Relaxed crystal structures

K2MnF4 (I4/mmm), relaxed in r2SCAN+U:
{"group": "I4/mmm", "cell": {"a": 4.175, "c": 13.205}, "sites": [["Mn", "2a", 0, 0, 0], ["K", "4e", 0, 0, 0.3545], ["F", "4c", 0, 0.5, 0], ["F", "4e", 0, 0, 0.1597]]}

Sr2MnO3F (P4/nmm), relaxed in r2SCAN+U:
{"group": "P4/nmm", "origin": 2, "cell": {"a": 3.779, "c": 13.514}, "sites": [["Mn", "2c", 0.25, 0.25, 0.2338], ["O", "2c", 0.25, 0.25, 0.0828], ["Sr", "2c", 0.25, 0.25, 0.9011], ["F", "2c", 0.25, 0.25, 0.4367], ["Sr", "2c", 0.25, 0.25, 0.6217], ["O", "4f", 0.75, 0.25, 0.2559]]}

Sr2MnO3F (P4/nmm), relaxed in HSE06:
{"group": "P4/nmm", "origin": 2, "cell": {"a": 3.769, "c": 13.531}, "sites": [["Mn", "2c", 0.25, 0.25, 0.2334], ["O", "2c", 0.25, 0.25, 0.0831], ["Sr", "2c", 0.25, 0.25, 0.9015], ["F", "2c", 0.25, 0.25, 0.437], ["Sr", "2c", 0.25, 0.25, 0.6225], ["O", "4f", 0.75, 0.25, 0.2554]]}

Rb2MnF4 (I4/mmm), relaxed in r2SCAN+U:
{"group": "I4/mmm", "cell": {"a": 4.235, "c": 13.854}, "sites": [["Mn", "2a", 0, 0, 0], ["Rb", "4e", 0, 0, 0.3534], ["F", "4c", 0, 0.5, 0], ["F", "4e", 0, 0, 0.1526]]}

Rb4MnF6 (I4/mmm), relaxed in r2SCAN+U:
{"group": "I4/mmm", "cell": {"a": 4.158, "c": 25.131}, "sites": [["Mn", "2a", 0, 0, 0], ["F", "4c", 0, 0.5, 0], ["F", "4e", 0, 0, 0.0852], ["Rb", "4e", 0, 0, 0.1952], ["F", "4e", 0, 0, 0.3053], ["Rb", "4e", 0, 0, 0.4171]]}

Rb4MnF6 (P4/mmm), relaxed in r2SCAN+U:
{"group": "P4/mmm", "cell": {"a": 4.148, "c": 25.22}, "sites": [["Mn", "2g", 0, 0, 0.0859], ["F", "1a", 0, 0, 0], ["F", "4i", 0, 0.5, 0.0853], ["F", "2g", 0, 0, 0.1707], ["Rb", "2g", 0, 0, 0.2803], ["F", "2g", 0, 0, 0.39], ["Rb", "1b", 0, 0, 0.5], ["Rb", "1c", 0.5, 0.5, 0], ["Rb", "2h", 0.5, 0.5, 0.1681], ["F", "2h", 0.5, 0.5, 0.2797], ["Rb", "2h", 0.5, 0.5, 0.3899], ["F", "1d", 0.5, 0.5, 0.5]]}

Cs9Mn2O2F9 (I4/mmm), relaxed in r2SCAN+U:
{"group": "I4/mmm", "cell": {"a": 4.205, "c": 59.443}, "sites": [["O", "4d", 0, 0.5, 0.25], ["Mn", "4e", 0, 0, 0.2412], ["F", "2a", 0, 0, 0], ["Cs", "4e", 0, 0, 0.0509], ["F", "4e", 0, 0, 0.1019], ["Cs", "4e", 0, 0, 0.1527], ["F", "4e", 0, 0, 0.2046], ["Cs", "4e", 0, 0, 0.2966], ["F", "4e", 0, 0, 0.348], ["Cs", "4e", 0, 0, 0.3984], ["F", "4e", 0, 0, 0.4492], ["Cs", "2b", 0, 0, 0.5]]}

Fr9Mn2O2F9 (I4/mmm), relaxed in r2SCAN+U:
{"group": "I4/mmm", "cell": {"a": 4.275, "c": 61.123}, "sites": [["O", "4d", 0, 0.5, 0.25], ["Mn", "4e", 0, 0, 0.2418], ["F", "2a", 0, 0, 0], ["Fr", "4e", 0, 0, 0.051], ["F", "4e", 0, 0, 0.1025], ["Fr", "4e", 0, 0, 0.1532], ["F", "4e", 0, 0, 0.2063], ["Fr", "4e", 0, 0, 0.2963], ["F", "4e", 0, 0, 0.3481], ["Fr", "4e", 0, 0, 0.3982], ["F", "4e", 0, 0, 0.4492], ["Fr", "2b", 0, 0, 0.5]]}

Fr9Mn2O2F9 (Cmcm), relaxed in r2SCAN+U:
{"group": "Cmcm", "cell": {"a": 4.23, "b": 122.211, "c": 4.358}, "sites": [["Mn", "4c", 0, 0.0141, 0.25], ["Mn", "4c", 0.5, 0.0073, 0.75], ["O", "4c", 0, 0.0124, 0.75], ["O", "4c", 0.5, 0.0098, 0.25], ["F", "4c", 0, 0.0322, 0.25], ["Fr", "4c", 0.5, 0.0342, 0.75], ["Fr", "4c", 0, 0.0591, 0.25], ["F", "4c", 0.5, 0.0599, 0.75], ["F", "4c", 0, 0.0844, 0.25], ["Fr", "4c", 0.5, 0.0848, 0.75], ["Fr", "4c", 0, 0.1101, 0.25], ["F", "4c", 0.5, 0.1103, 0.75], ["F", "4c", 0, 0.1355, 0.25], ["Fr", "4c", 0.5, 0.1356, 0.75], ["Fr", "4c", 0, 0.161, 0.25], ["F", "4c", 0.5, 0.1611, 0.75], ["F", "4c", 0, 0.1864, 0.25], ["Fr", "4c", 0.5, 0.1864, 0.75], ["Fr", "4c", 0, 0.2119, 0.25], ["F", "4c", 0.5, 0.2119, 0.75], ["F", "4c", 0, 0.2373, 0.25], ["Fr", "4c", 0.5, 0.2373, 0.75]]}

Fr9Mn2O2F9 (Imm2), relaxed in r2SCAN+U:
{"group": "Imm2", "cell": {"a": 3.731, "b": 55.005, "c": 5.138}, "sites": [["F", "2a", 0, 0, 0], ["Fr", "2b", 0, 0.5, 0], ["F", "4d", 0, 0.0498, 0.5], ["Fr", "4d", 0.5, 0.0499, 0], ["F", "4d", 0, 0.1, -0.0001], ["Fr", "4d", 0.5, 0.0998, 0.4999], ["F", "4d", 0, 0.1491, 0.4995], ["Fr", "4d", 0.5, 0.1495, -0.0001], ["F", "4d", 0, 0.2, 0.0009], ["Fr", "4d", 0.5, 0.2005, 0.4999], ["Mn", "4d", 0, 0.2389, 0.004], ["O", "4d", 0.5, 0.2489, 0.1273]]}

FrF (Pm-3m), relaxed in r2SCAN+U:
{"group": "Pm-3m", "cell": {"a": 3.755}, "sites": [["Fr", "1a", 0, 0, 0], ["F", "1b", 0.5, 0.5, 0.5]]}
